Relaxed structures from a DFT study of Al on Ti's site in a stack of orthorhombic Hf0.5Zr0.5O2 between TiN(111) electrodes

They can include metastable forms and reference structures, such as a clean host or a free molecule. Learned potentials proposed many of the starting structures, and made any amorphous part.

A periodic cell (AlHf36N60O144Ti79Zr36, net moment 0.9 μB), relaxed in r2SCAN:
356
Lattice="15.1531 0 0 0 10.5307 0 -2.4378 1.1262 24.9902" pbc="T T T"
Ti 8.774 0.134 0.002
Ti 1.141 2.734 0.032
Ti 10.181 2.749 0.019
Ti 4.121 2.829 0.024
Ti 1.127 8.002 0.037
Ti 4.133 8.102 0.013
Ti 2.699 0.152 0.072
Ti 2.703 5.413 0.067
N 10.247 6.275 0.993
N 1.15 1.006 1.132
N 10.279 1.003 1.081
N 13.286 1.026 1.083
N 4.188 1.064 1.123
N 7.214 1.065 1.055
N 11.752 3.63 1.057
N 14.774 3.649 1.084
N 2.632 3.658 1.138
N 5.684 3.706 1.079
N 8.72 3.676 1.063
N 1.154 6.273 1.13
N 4.178 6.324 1.12
N 7.208 6.33 1.069
N 13.269 6.272 1.061
N 2.636 8.921 1.139
N 8.718 8.923 1.063
N 11.77 8.894 1.09
N 14.79 8.926 1.105
N 5.687 8.962 1.096
Ti 10.261 4.566 2.248
Ti 8.732 7.18 2.241
Ti 2.658 1.931 2.339
Ti 5.694 1.936 2.272
Ti 8.719 1.91 2.269
Ti 11.765 1.895 2.277
Ti 14.778 1.895 2.298
Ti 1.149 4.54 2.314
Ti 7.216 4.537 2.269
Ti 13.267 4.505 2.278
Ti 4.179 4.55 2.316
Ti 2.661 7.188 2.336
Ti 5.69 7.196 2.254
Ti 11.759 7.171 2.269
Ti 14.774 7.164 2.303
Ti 1.144 9.809 2.312
Ti 4.188 9.821 2.316
Ti 7.207 9.803 2.271
Ti 10.231 9.817 2.286
Ti 13.284 9.763 2.291
N 5.693 0.177 3.517
N 8.736 0.158 3.51
N 7.207 2.792 3.499
N 10.244 2.779 3.509
N 13.269 2.779 3.534
N 5.695 5.436 3.517
N 8.737 5.419 3.492
N 11.759 5.419 3.511
N 14.793 5.402 3.536
N 10.25 8.023 3.508
N 13.255 8.028 3.532
N 7.221 8.058 3.501
N 11.761 10.688 3.519
N 14.782 10.681 3.549
N 1.144 2.777 3.563
N 4.17 2.789 3.555
N 2.662 5.411 3.564
N 1.142 8.043 3.558
N 4.175 8.05 3.55
N 2.657 10.68 3.564
Ti 7.227 1.015 4.714
Ti 8.72 3.641 4.706
Ti 11.732 3.648 4.743
Ti 10.178 6.221 4.731
Ti 13.32 6.222 4.671
Ti 7.231 6.307 4.719
Ti 8.767 8.927 4.734
Ti 11.72 8.981 4.678
Ti 1.153 1.011 4.823
Ti 4.17 1.025 4.79
Ti 10.253 1.035 4.792
Ti 13.255 1.022 4.766
Ti -0.347 3.631 4.768
Ti 5.678 3.646 4.759
Ti 2.672 3.682 4.831
Ti 1.17 6.28 4.826
Ti 4.176 6.281 4.796
Ti -0.373 8.911 4.768
Ti 2.664 8.941 4.82
Ti 5.699 8.928 4.756
N 5.736 1.926 5.943
N 8.747 1.904 5.945
N 10.282 4.53 5.919
N 7.244 4.566 5.894
N -0.408 7.156 5.949
N 5.701 7.186 5.932
N 8.736 7.152 5.926
N 7.218 9.841 5.904
N 13.239 9.825 5.92
N -0.398 1.901 5.986
N 2.669 1.872 6.018
N 11.743 1.901 5.994
N 1.147 4.537 5.991
N 4.189 4.52 5.995
N 13.231 4.567 5.967
N 2.666 7.137 6.002
N 1.132 9.795 5.979
N 4.191 9.795 5.961
N 10.235 9.782 5.958
Ti 7.264 2.85 7.032
Ti 5.754 5.405 7.003
Ti 7.23 8.092 6.991
Ti 13.221 8.121 7.023
Ti 5.674 10.721 7.028
Ti 8.709 10.684 7.043
Ti 1.107 2.804 7.133
Ti 13.257 2.814 7.066
Ti 10.253 2.875 7.095
Ti -0.387 5.425 7.064
Ti 8.754 5.383 7.078
Al 11.85 5.429 7.1
Ti 10.214 8.021 7.15
Ti 1.083 8.061 7.12
Ti 4.223 8.074 7.117
Ti 11.748 10.583 7.082
Ti -0.402 10.676 7.072
Ti 4.24 2.771 7.152
Ti 2.682 5.337 7.201
Ti 2.697 10.575 7.195
O 7.148 6.35 8.148
O 5.843 8.993 8.134
O 5.87 3.662 8.203
O 1.207 1.102 8.342
O 1.147 6.377 8.354
O -0.573 8.791 8.368
N 11.774 8.849 8.352
O 8.703 8.868 8.418
O 4.253 0.928 8.485
O -0.617 3.515 8.489
O 8.718 3.624 8.452
O 9.857 0.958 8.558
O 9.71 6.403 8.694
Zr 2.672 2.278 9.537
Zr 10.426 4.567 9.588
Zr 0.662 4.772 9.62
Zr 12.83 7.436 9.609
Zr 2.604 7.562 9.56
Zr 0.668 10.004 9.575
Zr 8.099 1.869 9.74
Zr 10.319 9.732 9.654
Zr 4.929 4.437 9.831
Zr 8.039 7.083 9.817
Zr 4.834 9.659 9.779
Zr 13.144 1.854 9.876
O 6.667 0.613 10.625
O 11.73 0.65 10.742
O 6.64 3.184 10.747
O 11.752 3.317 10.696
O 6.627 5.838 10.721
O 6.549 8.466 10.735
O 11.714 5.963 10.77
O 1.761 0.741 10.993
O 1.37 3.295 10.955
O 1.766 6.031 11.015
O 1.296 8.584 11.003
O 11.568 8.609 10.967
O 3.994 2.932 11.143
O 9.213 3.163 11.109
O 9.11 8.401 11.14
O -0.822 10.87 11.081
O 9.175 0.518 11.157
O -0.718 5.504 11.237
O 9.146 5.795 11.188
O 3.913 8.18 11.252
O 13.938 8.103 11.355
O 14.021 2.848 11.491
O 4.361 5.443 11.632
O 4.365 10.72 11.578
Hf 5.511 1.818 12.006
Hf 10.573 1.881 12.048
Hf 7.73 4.477 12.001
Hf 5.466 7.099 12.04
Hf 7.691 9.762 11.964
Hf 12.892 4.514 12.051
Hf 10.561 7.139 12.114
Hf 2.679 9.725 12.148
Hf 12.899 9.737 12.106
Hf 0.473 1.817 12.204
Hf 2.675 4.486 12.166
Hf 0.387 7.088 12.17
O 11.865 0.645 13.303
O 6.859 0.678 13.257
O 6.434 3.304 13.28
O 11.492 3.286 13.296
O 6.859 5.944 13.285
O 11.856 5.903 13.317
O 6.429 8.584 13.277
O 11.505 8.54 13.414
O 1.399 3.209 13.462
O 1.737 5.84 13.481
O 1.391 8.474 13.477
O 1.757 11.109 13.482
O 9.508 1.386 13.798
O 8.826 4.002 13.767
O 8.823 9.275 13.75
O -0.634 1.298 13.911
O 4.5 1.424 13.905
O -1.305 4.012 13.915
O 3.745 3.978 13.926
O -0.638 6.59 13.936
O 9.5 6.642 13.857
O 4.498 6.692 13.941
O 3.743 9.249 13.936
O -1.258 9.254 13.873
Zr 7.818 2.245 14.582
Zr 12.871 2.238 14.623
Zr 5.431 4.88 14.576
Zr 10.479 4.852 14.614
Zr 7.802 7.523 14.583
Zr 5.419 10.148 14.571
Zr 10.474 10.12 14.608
Zr 2.809 2.196 14.72
Zr 0.37 4.83 14.744
Zr 2.784 7.464 14.716
Zr 12.876 7.496 14.675
Zr 0.398 10.087 14.748
O 6.835 0.86 15.864
O 11.854 0.868 15.894
O 6.461 3.503 15.859
O 11.494 3.493 15.889
O 6.842 6.122 15.873
O 11.85 6.126 15.903
O 6.45 8.771 15.861
O 11.491 8.774 15.934
O 1.747 0.874 16.006
O 1.4 3.498 16.023
O 1.744 6.14 16.011
O 1.4 8.762 16.038
O -1.26 2.81 16.425
O 8.852 2.832 16.355
O 4.422 5.436 16.377
O 9.476 5.44 16.404
O -1.258 8.084 16.445
O 8.844 8.1 16.359
O 4.417 10.711 16.371
O 9.459 10.721 16.381
O 3.802 2.821 16.45
O -0.647 5.458 16.494
O 3.795 8.089 16.454
O -0.643 10.716 16.486
Hf 5.479 1.908 17.113
Hf 10.492 1.91 17.146
Hf 7.806 4.533 17.145
Hf 5.469 7.172 17.106
Hf 10.491 7.184 17.148
Hf 7.797 9.806 17.141
Hf 12.84 4.533 17.174
Hf 2.777 4.55 17.217
Hf 2.784 9.813 17.224
Hf 12.84 9.811 17.19
Hf 0.394 1.906 17.257
Hf 0.401 7.171 17.274
O 6.478 3.242 18.413
O 11.481 3.279 18.445
O 6.805 5.887 18.442
O 11.838 5.91 18.448
O 6.461 8.515 18.426
O 1.722 5.828 18.522
O 11.479 8.537 18.464
O 1.724 11.099 18.515
O 6.802 11.155 18.451
O 11.827 11.174 18.457
O 1.415 3.201 18.582
O 1.421 8.468 18.591
O 4.416 1.357 18.797
O 4.414 6.626 18.787
O 9.451 1.391 18.891
O -1.288 3.996 18.919
O 3.802 3.971 18.92
O 8.811 4.003 18.938
O 9.452 6.643 18.883
O 3.802 9.243 18.933
O -1.288 9.265 18.93
O 8.81 9.275 18.9
O -0.645 1.359 19.006
O -0.638 6.627 19.019
Zr 7.811 2.231 19.749
Zr 12.844 2.255 19.724
Zr 5.428 4.872 19.675
Zr 10.46 4.898 19.702
Zr 7.806 7.482 19.71
Zr 12.841 7.521 19.729
Zr 5.419 10.153 19.696
Zr 10.448 10.151 19.717
Zr 2.85 2.174 19.773
Zr 0.36 4.819 19.793
Zr 2.866 7.435 19.783
Zr 0.365 10.086 19.787
O 1.678 0.954 21.039
O 6.411 3.55 21.003
O 11.395 3.547 21.068
O 4.177 5.78 21.119
O 1.684 6.216 21.053
O 6.748 6.151 21.107
O 11.861 6.177 21.062
O 6.405 8.789 21.064
O 11.42 8.822 21.076
O 4.165 11.041 21.142
O 6.721 11.429 21.112
O 11.884 11.449 21.08
O 1.395 3.592 21.23
O 1.385 8.853 21.231
O 8.899 8.201 21.335
O -1.276 2.979 21.406
O 3.855 3.09 21.412
O 9.386 5.616 21.393
O -1.27 8.242 21.412
O 3.849 8.338 21.428
O 9.404 10.909 21.376
O 8.827 2.922 21.481
O -0.737 5.523 21.487
O -0.723 10.788 21.489
Hf 7.874 9.801 22.122
Hf 0.26 1.939 22.172
Hf 5.312 2.006 22.23
Hf 7.856 4.61 22.178
Hf 2.836 4.727 22.226
Hf 0.253 7.193 22.181
Hf 5.33 7.229 22.227
Hf 2.814 9.962 22.214
Hf 10.472 2.008 22.266
Hf 12.774 4.644 22.281
Hf 10.445 7.255 22.273
Hf 12.791 9.899 22.271
O 12.221 3.028 23.624
O 11.098 5.645 23.585
O 4.653 5.671 23.609
O 12.259 8.301 23.631
O 11.011 10.929 23.611
O 4.784 11.043 23.648
O 6.385 3.043 23.657
O 1.659 5.738 23.672
O 1.653 11.016 23.659
O 0.246 3.05 23.847
O 7.8 10.985 23.776
O 0.255 8.316 23.853
Ti 10.817 3.922 24.917
Ti 4.753 3.996 24.905
Ti 9.348 6.487 24.918
Ti 6.221 6.557 24.932
Ti 12.384 6.553 24.941
Ti 10.868 9.184 24.925
Ti 4.717 9.27 24.912
Ti 9.367 1.189 24.984
Ti 3.254 1.288 24.978
Ti 12.362 1.288 24.956
Ti 3.264 6.58 24.965
Ti 7.828 9.189 24.986

A periodic cell (AlHf36N60O144Ti79Zr36, net moment 0.3 μB), relaxed in r2SCAN:
356
Lattice="15.1531 0 0 0 10.5307 0 -2.4378 1.1262 24.9902" pbc="T T T"
Ti 8.818 0.157 0.006
Ti 1.179 2.76 0.024
Ti 4.155 2.847 0.019
Ti 10.216 2.772 0.027
Ti 1.167 8.027 0.026
Ti 4.172 8.12 0.009
Ti 10.303 8.087 0.005
Ti 2.739 0.18 0.063
Ti 2.743 5.438 0.058
N 10.284 6.301 1.005
N 1.185 1.034 1.123
N 10.318 1.028 1.088
N 4.231 1.086 1.116
N 7.253 1.086 1.056
N 13.319 1.053 1.085
N 2.671 3.681 1.13
N 5.725 3.724 1.074
N 8.758 3.698 1.075
N 11.787 3.652 1.064
N 14.807 3.677 1.077
N 1.191 6.298 1.117
N 4.221 6.345 1.11
N 13.302 6.294 1.061
N 7.25 6.35 1.072
N 2.675 8.948 1.127
N 8.758 8.947 1.07
N 11.806 8.92 1.098
N 5.729 8.981 1.091
N 14.824 8.954 1.096
Ti 8.769 7.201 2.248
Ti 8.753 1.931 2.27
Ti 11.797 1.924 2.288
Ti 14.814 1.924 2.288
Ti 2.697 1.952 2.334
Ti 5.734 1.957 2.273
Ti 13.303 4.529 2.283
Ti 1.185 4.561 2.301
Ti 4.219 4.576 2.304
Ti 7.255 4.558 2.276
Ti 10.299 4.59 2.257
Ti 2.705 7.214 2.322
Ti 5.732 7.217 2.251
Ti 11.795 7.2 2.279
Ti 14.81 7.191 2.282
Ti 1.181 9.834 2.3
Ti 4.228 9.845 2.304
Ti 7.247 9.823 2.275
Ti 10.268 9.845 2.296
Ti 13.32 9.797 2.287
N -0.336 0.186 3.538
N 5.731 0.199 3.517
N 8.778 0.184 3.521
N 11.799 0.189 3.526
N 4.209 2.809 3.548
N 7.244 2.812 3.502
N 10.287 2.804 3.524
N 13.306 2.813 3.542
N -0.329 5.433 3.521
N 2.706 5.432 3.549
N 8.775 5.44 3.502
N 11.793 5.445 3.518
N 5.734 5.457 3.516
N 10.287 8.048 3.517
N 1.183 8.076 3.536
N 4.216 8.072 3.542
N 7.258 8.079 3.506
N 13.29 8.063 3.517
N 2.696 0.176 3.552
N 1.18 2.805 3.553
Ti 7.266 1.035 4.719
Ti 8.753 3.655 4.709
Ti 10.215 6.235 4.748
Ti 7.268 6.326 4.726
Ti 13.349 6.266 4.66
Ti -0.345 8.934 4.745
Ti 8.806 8.945 4.744
Ti 11.752 9.012 4.687
Ti 1.183 1.046 4.801
Ti 4.206 1.044 4.786
Ti 10.296 1.064 4.806
Ti 13.294 1.072 4.776
Ti -0.301 3.658 4.782
Ti 2.713 3.708 4.82
Ti 5.709 3.663 4.758
Ti 11.781 3.7 4.781
Ti 1.224 6.322 4.774
Ti 4.214 6.301 4.788
Ti 2.707 8.975 4.801
Ti 5.733 8.95 4.753
N 5.767 1.944 5.945
N 7.273 4.584 5.901
N 10.312 4.555 5.936
N -0.353 7.229 5.902
N 5.734 7.206 5.933
N 8.772 7.171 5.935
N 7.25 9.862 5.913
N 13.274 9.861 5.914
N -0.363 1.939 5.993
N 2.694 1.899 6.008
N 8.782 1.926 5.958
N 11.804 1.939 6.021
N 4.218 4.537 5.993
N 1.196 4.565 5.951
N 13.304 4.598 5.998
N 2.708 7.157 5.981
N 1.171 9.821 5.958
N 4.228 9.811 5.951
N 10.273 9.807 5.97
Ti 7.291 2.868 7.036
Ti 5.772 5.417 7.005
Ti -0.282 5.557 6.973
Ti 7.265 8.111 6.996
Ti 13.267 8.166 7.023
Ti -0.354 10.7 7.041
Ti 5.695 10.738 7.032
Ti 8.745 10.704 7.049
Ti 1.147 2.797 7.131
Ti 10.297 2.905 7.091
Ti 13.311 2.856 7.125
Ti 8.785 5.405 7.084
Ti 1.119 8.076 7.092
Ti 4.245 8.087 7.108
Ti 11.798 10.604 7.103
Ti 4.259 2.786 7.154
Ti 2.692 5.34 7.197
Al 11.995 5.474 7.197
Ti 10.248 8.033 7.162
Ti 2.739 10.589 7.18
O 7.162 6.366 8.145
O 5.86 9.009 8.138
O 5.887 3.684 8.207
O 1.223 1.064 8.317
O 1.139 6.382 8.321
O -0.502 8.841 8.302
O 8.745 3.618 8.449
O 8.72 8.866 8.417
N 11.81 8.871 8.37
O 4.261 0.929 8.489
O 9.823 0.96 8.61
O 9.705 6.401 8.718
O -0.69 3.028 8.911
Zr 2.642 2.264 9.54
Zr 10.439 4.554 9.582
Zr 0.506 4.72 9.559
Zr 12.763 7.325 9.588
Zr 2.595 7.51 9.55
Zr 0.686 9.991 9.572
Zr 10.317 9.712 9.673
Zr 8.087 1.847 9.758
Zr 4.923 4.411 9.845
Zr 8.018 7.06 9.836
Zr 4.83 9.645 9.781
Zr 13.144 1.836 9.906
O 6.641 0.591 10.621
O 11.719 3.265 10.712
O 6.592 5.81 10.721
O 6.523 8.441 10.74
O 11.687 0.562 10.803
O 6.609 3.16 10.753
O 11.657 5.909 10.818
O 1.302 3.261 10.931
O 1.757 0.715 10.991
O 1.683 5.975 10.956
O 1.284 8.55 10.981
O 11.528 8.527 10.962
O 9.179 3.13 11.132
O -0.825 10.829 11.072
O 3.959 2.917 11.15
O -0.779 5.441 11.245
O 9.101 5.775 11.204
O 3.892 8.162 11.236
O 9.078 8.383 11.15
O 9.138 11.024 11.171
O 13.911 8.059 11.297
O 4.294 5.447 11.6
O 4.348 10.692 11.584
O 13.893 2.742 11.697
Hf 5.48 1.796 12.012
Hf 7.705 4.449 12.013
Hf 5.434 7.072 12.043
Hf 7.663 9.739 11.974
Hf 10.553 1.84 12.061
Hf 2.612 4.463 12.128
Hf 12.839 4.474 12.093
Hf 0.349 7.056 12.139
Hf 10.516 7.106 12.134
Hf 2.655 9.699 12.146
Hf 12.858 9.686 12.075
Hf 0.44 1.785 12.209
O 11.855 0.619 13.325
O 6.827 0.658 13.261
O 6.398 3.279 13.285
O 11.433 3.265 13.322
O 6.82 5.918 13.286
O 11.817 5.883 13.344
O 6.394 8.562 13.281
O 1.358 3.199 13.447
O 1.706 5.827 13.448
O 11.476 8.521 13.41
O 1.362 8.448 13.453
O 1.731 11.085 13.474
O 9.479 1.357 13.811
O 8.784 3.984 13.786
O -1.281 9.226 13.846
O 8.793 9.25 13.758
O 4.467 1.403 13.909
O 3.706 3.963 13.904
O -0.668 6.574 13.917
O 9.46 6.617 13.88
O 4.465 6.668 13.936
O 3.713 9.227 13.936
O -0.627 1.284 13.973
O 13.783 4.021 13.991
Zr 7.79 2.225 14.588
Zr 12.849 2.211 14.62
Zr 10.446 4.825 14.635
Zr 5.389 4.853 14.578
Zr 7.766 7.503 14.592
Zr 5.388 10.128 14.576
Zr 10.452 10.101 14.614
Zr 2.771 2.183 14.707
Zr 0.343 4.819 14.733
Zr 2.75 7.444 14.701
Zr 12.847 7.473 14.672
Zr 0.363 10.06 14.74
O 6.806 0.84 15.868
O 11.829 0.845 15.901
O 6.426 3.481 15.861
O 11.46 3.467 15.904
O 6.808 6.101 15.877
O 11.821 6.105 15.912
O 6.419 8.752 15.865
O 11.462 8.751 15.934
O 1.728 0.847 15.998
O 1.364 3.473 16.008
O 1.715 6.114 15.992
O 1.373 8.733 16.023
O 3.769 2.803 16.442
O 8.819 2.812 16.364
O 4.39 5.418 16.382
O 9.447 5.421 16.425
O -1.286 8.066 16.436
O 3.762 8.067 16.45
O 8.81 8.079 16.371
O 4.395 10.69 16.381
O 9.434 10.702 16.39
O -1.303 2.778 16.455
O -0.668 5.44 16.496
O -0.66 10.681 16.499
Hf 5.446 1.891 17.113
Hf 10.468 1.894 17.149
Hf 7.77 4.516 17.147
Hf 5.436 7.157 17.108
Hf 7.769 9.79 17.144
Hf 0.367 1.883 17.243
Hf 2.741 4.529 17.207
Hf 12.814 4.514 17.169
Hf 10.463 7.166 17.154
Hf 2.751 9.795 17.213
Hf 12.81 9.796 17.187
Hf 0.374 7.155 17.259
O 6.443 3.232 18.411
O 6.778 5.876 18.445
O 11.811 5.896 18.45
O 6.429 8.504 18.428
O 11.448 3.267 18.455
O 1.699 5.823 18.507
O 11.45 8.524 18.467
O 1.702 11.092 18.509
O 6.774 11.145 18.454
O 11.802 11.161 18.456
O 1.384 3.195 18.565
O 1.391 8.462 18.573
O 4.392 1.352 18.81
O 4.39 6.62 18.799
O 9.426 1.378 18.899
O -1.322 3.994 18.926
O 3.768 3.966 18.917
O 8.777 3.991 18.942
O 9.428 6.633 18.899
O 3.77 9.239 18.933
O -1.321 9.255 18.93
O 8.78 9.264 18.908
O -0.666 1.351 19.005
O -0.662 6.621 19.01
Zr 7.78 2.221 19.741
Zr 12.822 2.246 19.719
Zr 5.397 4.862 19.675
Zr 10.433 4.883 19.701
Zr 7.775 7.473 19.711
Zr 12.816 7.508 19.726
Zr 5.389 10.143 19.699
Zr 10.424 10.139 19.715
Zr 2.814 2.169 19.761
Zr 0.331 4.816 19.778
Zr 2.828 7.431 19.769
Zr 0.335 10.081 19.773
O 6.383 3.541 20.997
O 1.655 6.206 21.043
O 1.652 11.474 21.033
O 11.371 3.539 21.079
O 4.159 5.756 21.138
O 6.726 6.141 21.114
O 11.834 6.167 21.056
O 6.377 8.783 21.067
O 11.393 8.81 21.085
O 6.706 11.423 21.117
O 11.861 11.441 21.07
O 1.372 3.582 21.207
O 1.361 8.841 21.206
O 4.157 11.02 21.171
O 8.864 8.191 21.343
O -1.297 2.97 21.404
O 3.826 3.065 21.407
O 9.362 5.598 21.405
O -1.293 8.233 21.408
O 3.818 8.316 21.419
O 9.39 10.891 21.384
O 8.797 2.907 21.48
O -0.758 5.516 21.478
O -0.743 10.777 21.483
Hf 7.848 9.799 22.128
Hf 0.234 1.931 22.169
Hf 5.303 2.014 22.234
Hf 7.827 4.589 22.184
Hf 2.801 4.703 22.204
Hf 0.228 7.189 22.175
Hf 5.306 7.23 22.225
Hf 2.781 9.945 22.194
Hf 10.444 1.995 22.254
Hf 12.755 4.642 22.278
Hf 10.413 7.239 22.258
Hf 12.77 9.898 22.268
O 6.42 3.068 23.644
O 12.254 3.05 23.637
O 4.725 5.698 23.625
O 11.11 5.661 23.588
O 12.296 8.323 23.646
O 11.031 10.94 23.608
O 1.699 5.749 23.671
O 1.69 11.029 23.66
O 4.847 11.066 23.67
O 0.283 3.07 23.831
O 0.294 8.335 23.837
O 7.84 10.998 23.778
Ti 12.395 1.313 24.947
Ti 10.848 3.941 24.923
Ti 4.798 4.022 24.901
Ti 9.378 6.512 24.925
Ti 6.262 6.576 24.941
Ti 12.417 6.578 24.933
Ti 10.899 9.206 24.925
Ti 4.761 9.293 24.908
Ti 9.4 1.211 24.988
Ti 3.301 1.309 24.975
Ti 3.31 6.599 24.963
